Relaxed surfaces of NaLiBi2O6 (R3)

Miller indices refer to the conventional cell with roughly a = 5.5 Å, c = 15.6 Å. A slab's termination, or an adsorbate's site, needn't be the most stable one. Unless it was free, the lattice is the bulk crystal's, which may come from another functional.

A (0001) slab (4 Bi, 2 Li, 2 Na and 12 O atoms), relaxed in r2SCAN with the first 11 atoms held:
20
Lattice="5.5334 0 0 -2.7667 4.792 0 0 0 23.9331" pbc="T T F"
Na 0 0 6.352
O 2.108 0.068 7.084
O 4.42 1.791 7.084
O 1.772 2.932 7.084
Bi 0 3.195 8.115
Bi 2.767 1.597 8.426
O 0.909 1.747 9.411
O -1.708 3.132 9.411
O 0.8 4.706 9.411
Li 0 0 10.199
Na 0 3.195 11.234
O 1.663 0.208 12.147
O 4.521 1.336 12.147
O 2.116 3.248 12.147
Bi 2.767 1.597 13.265
Bi 0 0 13.436
O 3.697 0.088 14.464
O 0.994 1.546 14.464
O 3.609 3.158 14.464
Li 0 3.195 14.82

A (0001) slab with OH added as an adsorbate (4 Bi, 1 H, 2 Li, 2 Na and 13 O atoms, net moment 1 μB), relaxed in r2SCAN with the first 11 atoms held:
22
Lattice="5.5334 0 0 -2.7667 4.792 0 0 0 23.9331" pbc="T T F"
Na 0 0 6.352
O 2.108 0.068 7.084
O 4.42 1.791 7.084
O 1.772 2.932 7.084
Bi 0 3.195 8.115
Bi 2.767 1.597 8.426
O 0.909 1.747 9.411
O -1.708 3.132 9.411
O 0.8 4.706 9.411
Li 0 0 10.199
Na 0 3.195 11.234
O 1.66 0.215 12.127
O 4.517 1.328 12.122
O 2.119 3.27 12.14
Bi 2.767 1.604 13.234
Bi 0.004 0.024 13.433
O 1.025 1.554 14.447
O 3.625 3.165 14.425
O 3.728 0.151 14.503
Li 0.043 3.2 15.058
H 4.115 1.669 16.258
O -1.108 2.557 16.517

A (0001) slab with OH added as an adsorbate (4 Bi, 1 H, 2 Li, 2 Na and 13 O atoms, net moment 1 μB), relaxed in r2SCAN with the first 11 atoms held:
22
Lattice="5.5334 0 0 -2.7667 4.792 0 0 0 23.9331" pbc="T T F"
Li 0 3.195 6.626
O 3.682 0.096 6.979
O 1.009 1.555 6.979
O 3.609 3.141 6.979
Bi 0 0 7.967
Bi 2.767 1.597 8.216
O 1.63 0.188 9.292
O 4.556 1.317 9.292
O 2.115 3.287 9.292
Na 0 3.195 10.199
Li 0 0 11.234
O 0.933 1.734 12.048
O -1.716 3.119 12.061
O 0.78 4.724 12.051
Bi 2.765 1.597 13.084
Bi 0.01 3.19 13.335
O 2.112 0.052 14.424
O 4.46 1.747 14.366
O 1.781 2.951 14.379
Na 2.793 4.739 15.395
H 3.089 0.611 15.929
O 3.784 0.919 16.556

A (0001) slab with OH added as an adsorbate (4 Bi, 1 H, 2 Li, 2 Na and 13 O atoms, net moment 0.8 μB), relaxed in r2SCAN with the first 11 atoms held:
22
Lattice="5.5334 0 0 -2.7667 4.792 0 0 0 23.9331" pbc="T T F"
Na 0 0 6.352
O 2.108 0.068 7.084
O 4.42 1.791 7.084
O 1.772 2.932 7.084
Bi 0 3.195 8.115
Bi 2.767 1.597 8.426
O 0.909 1.747 9.411
O -1.708 3.132 9.411
O 0.8 4.706 9.411
Li 0 0 10.199
Na 0 3.195 11.234
O 1.591 0.18 12.149
O 4.59 1.294 12.118
O 2.114 3.227 12.13
Bi 2.808 1.537 13.076
Bi 2.704 4.688 13.566
O 3.446 0.077 14.434
O 0.971 1.878 14.491
O 3.54 2.923 14.575
Li -0.17 3.302 15.048
H 2.296 2.377 15.716
O 1.373 2.041 15.875

A (0001) slab with OH added as an adsorbate (4 Bi, 1 H, 2 Li, 2 Na and 13 O atoms, net moment 0.8 μB), relaxed in r2SCAN with the first 11 atoms held:
22
Lattice="5.5334 0 0 -2.7667 4.792 0 0 0 23.9331" pbc="T T F"
Li 0 3.195 6.626
O 3.682 0.096 6.979
O 1.009 1.555 6.979
O 3.609 3.141 6.979
Bi 0 0 7.967
Bi 2.767 1.597 8.216
O 1.63 0.188 9.292
O 4.556 1.317 9.292
O 2.115 3.287 9.292
Na 0 3.195 10.199
Li 0 0 11.234
O -1.676 3.308 11.98
O 0.944 4.561 12.049
O 0.724 1.719 12.143
Bi 2.794 1.563 12.788
Bi -0.096 3.245 13.355
O 2.154 0.164 14.369
O 1.895 3.218 14.387
O 4.352 1.915 14.475
Na 0.112 0.275 15.262
H 2.942 2.25 15.573
O 2.089 2.727 15.744

A (0001) slab with OH added as an adsorbate (4 Bi, 1 H, 2 Li, 2 Na and 13 O atoms, net moment 0.8 μB), relaxed in r2SCAN with the first 11 atoms held:
22
Lattice="5.5334 0 0 -2.7667 4.792 0 0 0 23.9331" pbc="T T F"
Na 0 0 6.352
O 2.108 0.068 7.084
O 4.42 1.791 7.084
O 1.772 2.932 7.084
Bi 0 3.195 8.115
Bi 2.767 1.597 8.426
O 0.909 1.747 9.411
O -1.708 3.132 9.411
O 0.8 4.706 9.411
Li 0 0 10.199
Na 0 3.195 11.234
O 4.633 1.232 12.067
O 1.643 0.179 12.154
O 2.069 3.21 12.199
Bi 2.883 1.529 13.058
Bi 2.78 4.682 13.579
O 3.742 2.929 14.403
O 3.49 0.098 14.5
O 1.146 1.739 14.685
Li -0.044 3.233 14.932
H 2.506 1.006 15.759
O 1.626 1.391 15.99

A (0001) slab (4 Bi, 2 Li, 2 Na and 12 O atoms), relaxed in HSE06+D4 with the first 11 atoms held:
20
Lattice="5.5334 0 0 -2.7667 4.792 0 0 0 23.9331" pbc="T T F"
Li 0 3.195 6.626
O 3.682 0.096 6.979
O 1.009 1.555 6.979
O 3.609 3.141 6.979
Bi 0 0 7.967
Bi 2.767 1.597 8.216
O 1.63 0.188 9.292
O 4.556 1.317 9.292
O 2.115 3.287 9.292
Na 0 3.195 10.199
Li 0 0 11.234
O 0.939 1.735 12.05
O -1.734 3.111 12.05
O 0.795 4.738 12.05
Bi 2.767 1.597 13.076
Bi 0 3.195 13.28
O 2.115 0.043 14.343
O 4.438 1.81 14.343
O 1.746 2.938 14.343
Na 0 0 15.068

A (0001) slab with OH added as an adsorbate (4 Bi, 1 H, 2 Li, 2 Na and 13 O atoms, net moment 1 μB), relaxed in HSE06+D4 with the first 11 atoms held:
22
Lattice="5.5334 0 0 -2.7667 4.792 0 0 0 23.9331" pbc="T T F"
Li 0 3.195 6.626
O 3.682 0.096 6.979
O 1.009 1.555 6.979
O 3.609 3.141 6.979
Bi 0 0 7.967
Bi 2.767 1.597 8.216
O 1.63 0.188 9.292
O 4.556 1.317 9.292
O 2.115 3.287 9.292
Na 0 3.195 10.199
Li 0 0 11.234
O 0.927 1.73 12.035
O -1.736 3.112 12.037
O 0.753 4.73 12.042
Bi 2.751 1.602 13.053
Bi -0.014 3.183 13.282
O 4.429 1.777 14.313
O 1.749 2.95 14.314
O 2.1 0.042 14.363
Na 2.756 4.768 15.302
H 2.99 0.296 15.835
O 3.599 0.434 16.61
